Relaxed structures from a DFT study of the Σ11 (332)[1-10] symmetric tilt grain boundary in fcc Rh

They can include metastable forms and reference structures, such as a clean host or a free molecule. Learned potentials proposed many of the starting structures, and made any amorphous part.

One form of the boundary (Rh60), relaxed in r2SCAN:
60
Lattice="2.6874 0 0 0 12.6052 0 0 0 24.7955" pbc="T T T"
Rh 0.672 11.172 0.126
Rh 2.016 0.887 0.489
Rh 0.672 3.109 0.994
Rh 2.016 5.453 1.364
Rh 0.672 7.743 1.742
Rh 2.016 10.006 2.14
Rh 0.672 12.361 2.484
Rh 2.016 1.937 3.164
Rh 0.672 4.268 3.324
Rh 2.016 6.73 3.777
Rh 0.672 8.909 4.315
Rh 2.016 11.216 4.39
Rh 2.016 4.914 5.44
Rh 0.672 2.607 5.515
Rh 2.016 0.427 6.053
Rh 0.672 10.571 6.506
Rh 2.016 8.24 6.667
Rh 0.672 6.059 7.346
Rh 2.016 3.704 7.69
Rh 0.672 1.44 8.088
Rh 2.016 11.756 8.466
Rh 0.672 9.412 8.836
Rh 2.016 7.189 9.341
Rh 0.672 4.869 9.704
Rh 2.016 2.571 10.121
Rh 0.672 0.276 10.498
Rh 2.016 10.574 10.853
Rh 0.672 8.334 11.375
Rh 2.016 6.027 11.73
Rh 0.672 3.732 12.107
Rh 2.016 1.434 12.524
Rh 0.672 11.718 12.887
Rh 2.016 9.496 13.392
Rh 0.672 7.152 13.762
Rh 2.016 4.862 14.14
Rh 0.672 2.599 14.538
Rh 2.016 0.244 14.881
Rh 0.672 10.668 15.561
Rh 2.016 8.337 15.722
Rh 0.672 5.876 16.174
Rh 2.016 3.696 16.713
Rh 0.672 1.389 16.788
Rh 0.672 7.691 17.838
Rh 2.016 9.999 17.912
Rh 0.672 12.178 18.451
Rh 2.016 2.034 18.904
Rh 0.672 4.365 19.064
Rh 2.016 6.547 19.744
Rh 0.672 8.902 20.088
Rh 2.016 11.165 20.485
Rh 0.672 0.85 20.864
Rh 2.016 3.194 21.234
Rh 0.672 5.416 21.739
Rh 2.016 7.736 22.102
Rh 0.672 10.035 22.518
Rh 2.016 12.329 22.896
Rh 0.672 2.031 23.251
Rh 2.016 4.271 23.772
Rh 0.672 6.579 24.128
Rh 2.016 8.873 24.505

One form of the boundary (Rh62), relaxed in r2SCAN:
62
Lattice="2.6874 0 0 0 12.6052 0 0 0 25.6132" pbc="T T T"
Rh 0.672 11.166 0.269
Rh 2.016 0.884 0.648
Rh 0.672 3.151 1.053
Rh 2.016 5.419 1.458
Rh 0.672 7.741 1.837
Rh 2.016 10.014 2.271
Rh 0.672 12.33 2.663
Rh 2.016 2.008 3.088
Rh 0.672 4.271 3.517
Rh 2.016 6.597 3.838
Rh 0.672 8.835 4.304
Rh 2.016 11.161 4.646
Rh 0.672 0.895 5.094
Rh 2.016 3.182 5.697
Rh 0.672 5.476 5.794
Rh 2.016 9.243 6.533
Rh 0.672 11.447 6.92
Rh 2.016 1.043 7.377
Rh 0.672 7.345 7.535
Rh 2.016 5.144 7.993
Rh 0.672 2.94 8.379
Rh 2.016 11.779 9.118
Rh 0.672 9.485 9.215
Rh 2.016 7.198 9.818
Rh 0.672 4.858 10.266
Rh 2.016 2.533 10.608
Rh 0.672 0.294 11.074
Rh 2.016 10.574 11.395
Rh 0.672 8.31 11.824
Rh 2.016 6.027 12.249
Rh 0.672 3.712 12.641
Rh 2.016 1.439 13.075
Rh 0.672 11.722 13.455
Rh 2.016 9.454 13.859
Rh 0.672 7.186 14.264
Rh 2.016 4.864 14.643
Rh 0.672 2.591 15.077
Rh 2.016 0.275 15.469
Rh 0.672 10.597 15.894
Rh 2.016 8.334 16.323
Rh 0.672 6.008 16.645
Rh 2.016 3.77 17.11
Rh 0.672 1.445 17.452
Rh 2.016 11.71 17.901
Rh 0.672 9.423 18.504
Rh 2.016 7.129 18.601
Rh 0.672 3.362 19.339
Rh 2.016 1.158 19.726
Rh 0.672 11.563 20.184
Rh 2.016 5.26 20.341
Rh 0.672 7.461 20.799
Rh 2.016 9.665 21.186
Rh 0.672 0.826 21.925
Rh 2.016 3.12 22.022
Rh 0.672 5.408 22.624
Rh 2.016 7.747 23.073
Rh 0.672 10.073 23.415
Rh 2.016 12.311 23.881
Rh 0.672 2.031 24.202
Rh 2.016 4.295 24.631
Rh 0.672 6.578 25.056
Rh 2.016 8.894 25.448

The cleaved cell (Rh60, net moment 1.9 μB), relaxed in r2SCAN:
60
Lattice="2.6874 0 0 0 12.6052 0 0 0 37.7955" pbc="T T F"
Rh 2.018 4.801 6.944
Rh 0.674 2.558 7.294
Rh 2.018 0.306 7.69
Rh 0.674 10.608 8.083
Rh 2.018 8.336 8.483
Rh 0.674 6.072 8.819
Rh 2.018 3.739 9.265
Rh 0.674 1.426 9.687
Rh 2.018 11.742 10.062
Rh 0.674 9.447 10.475
Rh 2.018 7.158 10.881
Rh 0.674 4.872 11.265
Rh 2.018 2.578 11.668
Rh 0.674 0.283 12.08
Rh 2.018 10.597 12.471
Rh 0.674 8.338 12.933
Rh 2.018 6.042 13.293
Rh 0.674 3.744 13.678
Rh 2.018 1.446 14.109
Rh 0.674 11.736 14.496
Rh 2.018 9.5 14.968
Rh 0.674 7.162 15.33
Rh 2.018 4.876 15.72
Rh 0.674 2.618 16.117
Rh 2.018 0.267 16.475
Rh 0.674 10.678 17.129
Rh 2.018 8.344 17.298
Rh 0.674 5.889 17.751
Rh 2.018 3.71 18.305
Rh 0.674 1.404 18.379
Rh 0.674 7.707 19.416
Rh 2.018 10.012 19.491
Rh 0.674 12.191 20.045
Rh 2.018 2.041 20.497
Rh 0.674 4.375 20.667
Rh 2.018 6.57 21.32
Rh 0.674 8.921 21.679
Rh 2.018 11.179 22.076
Rh 0.674 0.859 22.465
Rh 2.018 3.198 22.828
Rh 0.674 5.433 23.299
Rh 2.018 7.748 23.687
Rh 0.674 10.047 24.118
Rh 2.018 12.344 24.503
Rh 0.674 2.035 24.862
Rh 2.018 4.294 25.325
Rh 0.674 6.586 25.716
Rh 2.018 8.881 26.127
Rh 0.674 11.175 26.531
Rh 2.018 0.856 26.915
Rh 0.674 3.144 27.321
Rh 2.018 5.44 27.734
Rh 0.674 7.729 28.108
Rh 2.018 10.041 28.531
Rh 0.674 12.374 28.977
Rh 2.018 2.033 29.313
Rh 0.674 4.306 29.713
Rh 2.018 6.608 30.105
Rh 0.674 8.861 30.502
Rh 2.018 11.103 30.851
